Relaxed structures: Im-3m Fe(100) on P63mc BeO(11-20)

5 cells of Fe(100) on 2 of BeO(11-20), with [012] along [1-101]; the film is strained by +3.2% and −3.3% in the plane and +0.1% along its normal. The learned potential PET-MAD placed the film on the substrate, for up to three pairs of terminations. DFT then relaxed up to 6 Å on each side of the interface, with the rest of the substrate held and the rest of the film rigid, and the same atoms of each slab alone.

The interface (Be48Fe45O48), relaxed in r2SCAN+rVV10:
141
Lattice="4.3662 4.657 0 -4.3662 4.657 0 0 0 43.2" pbc="T T F"
O 0.573 3.904 7.615
O -1.61 5.413 7.614
O 2.757 5.413 7.614
O 0.573 8.561 7.615
Be -0.107 0.61 7.795
Be -2.291 4.052 7.795
Be 2.075 4.052 7.795
Be -0.107 5.266 7.795
O 0.538 1.551 8.91
O -1.646 3.108 8.909
Be 0.002 3.09 8.878
O 2.72 3.108 8.909
Be -2.18 6.227 8.879
O 0.538 6.208 8.91
Be 2.186 6.227 8.879
Be 0.002 7.746 8.878
Be -0.005 0.772 10.284
Be -2.188 3.886 10.284
O 0.533 3.877 10.268
Be 2.179 3.886 10.284
O -1.651 5.438 10.268
Be -0.004 5.429 10.284
O 2.716 5.438 10.268
O 0.533 8.534 10.268
O 0.533 1.552 11.605
O -1.65 3.105 11.605
Be 0 3.105 11.605
O 2.716 3.105 11.605
Be -2.183 6.209 11.605
O 0.533 6.209 11.605
Be 2.183 6.209 11.605
Be 0 7.762 11.605
Be 0 0.776 12.95
Be -2.183 3.881 12.95
O 0.533 3.881 12.95
Be 2.183 3.881 12.95
O -1.65 5.433 12.95
Be 0 5.433 12.95
O 2.716 5.433 12.95
O 0.533 8.538 12.95
O 0.533 1.552 14.294
O -1.65 3.105 14.294
Be 0 3.105 14.294
O 2.716 3.105 14.294
Be -2.183 6.209 14.294
O 0.533 6.209 14.294
Be 2.183 6.209 14.294
Be 0 7.762 14.294
Be 0 0.776 15.638
Be -2.183 3.881 15.638
O 0.533 3.881 15.638
Be 2.183 3.881 15.638
O -1.65 5.433 15.638
Be 0 5.433 15.638
O 2.716 5.433 15.638
O 0.533 8.538 15.638
O 0.533 1.552 16.983
O -1.65 3.105 16.983
Be 0 3.105 16.983
O 2.716 3.105 16.983
Be -2.183 6.209 16.983
O 0.533 6.209 16.983
Be 2.183 6.209 16.983
Be 0 7.762 16.983
Be -0.001 0.773 18.331
Be -2.184 3.879 18.331
O 0.532 3.879 18.327
Be 2.183 3.882 18.321
O -1.649 5.431 18.322
Be 0 5.433 18.323
O 2.716 5.436 18.331
O 0.536 8.536 18.331
O 0.528 1.548 19.674
O -1.652 3.108 19.674
Be -0.009 3.099 19.66
O 2.718 3.106 19.654
Be -2.192 6.208 19.65
O 0.536 6.208 19.662
Be 2.186 6.217 19.672
Be 0.004 7.761 19.672
O 0.53 3.894 21.012
Be 2.172 3.909 20.988
O -1.639 5.417 20.998
Be -0.013 5.43 21.009
O 2.715 5.431 21.032
O 0.55 8.537 21.039
Be 0.014 0.762 21.065
Be -2.174 3.866 21.072
Be -0.012 3.011 22.233
Be -2.167 6.32 22.205
O 0.643 1.59 22.315
O -1.58 2.995 22.329
O 2.719 3.144 22.259
O 0.488 6.218 22.32
Be 2.071 6.24 22.294
Be -0.087 7.724 22.295
Fe 2.651 4.066 24.161
Fe -0.262 5.377 24.2
Fe -3.026 5.905 24.347
Fe -1.162 2.386 24.383
Fe 0.736 8.001 24.582
Fe 0.665 3.359 25.661
Fe 1.559 5.995 25.744
Fe -0.277 0.49 25.84
Fe -1.878 4.294 25.805
Fe -1.143 6.997 25.764
Fe -1.085 2.384 27.198
Fe 2.374 4.189 27.22
Fe -0.196 5.168 27.218
Fe -2.87 6.11 27.21
Fe 0.672 7.932 27.213
Fe -0.22 0.492 28.646
Fe -1.963 4.233 28.646
Fe 1.542 6.089 28.647
Fe -1.089 7.015 28.649
Fe 0.65 3.294 28.652
Fe -1.086 2.361 30.08
Fe 2.407 4.223 30.08
Fe -0.213 5.155 30.08
Fe -2.833 6.086 30.08
Fe 0.66 7.949 30.08
Fe -0.213 0.498 31.509
Fe 0.66 3.292 31.509
Fe -1.959 4.223 31.509
Fe 1.534 6.086 31.509
Fe -1.086 7.018 31.509
Fe -1.086 2.361 32.937
Fe 2.407 4.223 32.937
Fe -0.213 5.155 32.937
Fe -2.833 6.086 32.937
Fe 0.66 7.949 32.937
Fe -0.213 0.498 34.365
Fe 0.66 3.292 34.365
Fe -1.959 4.223 34.365
Fe 1.534 6.086 34.365
Fe -1.086 7.018 34.365
Fe -1.086 2.361 35.794
Fe 2.407 4.223 35.794
Fe -0.213 5.155 35.794
Fe -2.833 6.086 35.794
Fe 0.66 7.949 35.794

The strained slab of Im-3m Fe(100) alone (Fe45), relaxed in r2SCAN+rVV10:
45
Lattice="4.3662 4.657 0 -4.3662 4.657 0 0 0 25.6" pbc="T T F"
Fe -0.547 2.207 7.11
Fe 2.946 4.069 7.11
Fe 0.327 5.001 7.11
Fe -2.293 5.932 7.11
Fe 1.2 7.795 7.11
Fe 1.199 3.138 8.48
Fe -1.42 4.069 8.48
Fe -4.04 5.001 8.48
Fe 2.073 5.932 8.48
Fe -0.547 6.864 8.48
Fe -0.547 2.207 9.936
Fe 2.946 4.069 9.936
Fe 0.326 5.001 9.936
Fe -2.293 5.932 9.936
Fe 1.2 7.795 9.936
Fe 1.2 3.138 11.369
Fe -1.42 4.069 11.369
Fe -4.04 5.001 11.369
Fe 2.073 5.932 11.369
Fe -0.547 6.864 11.369
Fe -0.547 2.207 12.8
Fe 2.946 4.069 12.8
Fe 0.326 5.001 12.8
Fe -2.293 5.932 12.8
Fe 1.2 7.795 12.8
Fe 1.199 3.138 14.228
Fe -1.42 4.069 14.228
Fe -4.04 5.001 14.228
Fe 2.073 5.932 14.228
Fe -0.547 6.864 14.228
Fe -0.547 2.207 15.657
Fe 2.946 4.069 15.657
Fe 0.326 5.001 15.657
Fe -2.293 5.932 15.657
Fe 1.2 7.795 15.657
Fe 1.199 3.138 17.085
Fe -1.42 4.069 17.085
Fe -4.04 5.001 17.085
Fe 2.073 5.932 17.085
Fe -0.547 6.864 17.085
Fe -0.547 2.207 18.513
Fe 2.946 4.069 18.513
Fe 0.326 5.001 18.513
Fe -2.293 5.932 18.513
Fe 1.2 7.795 18.513
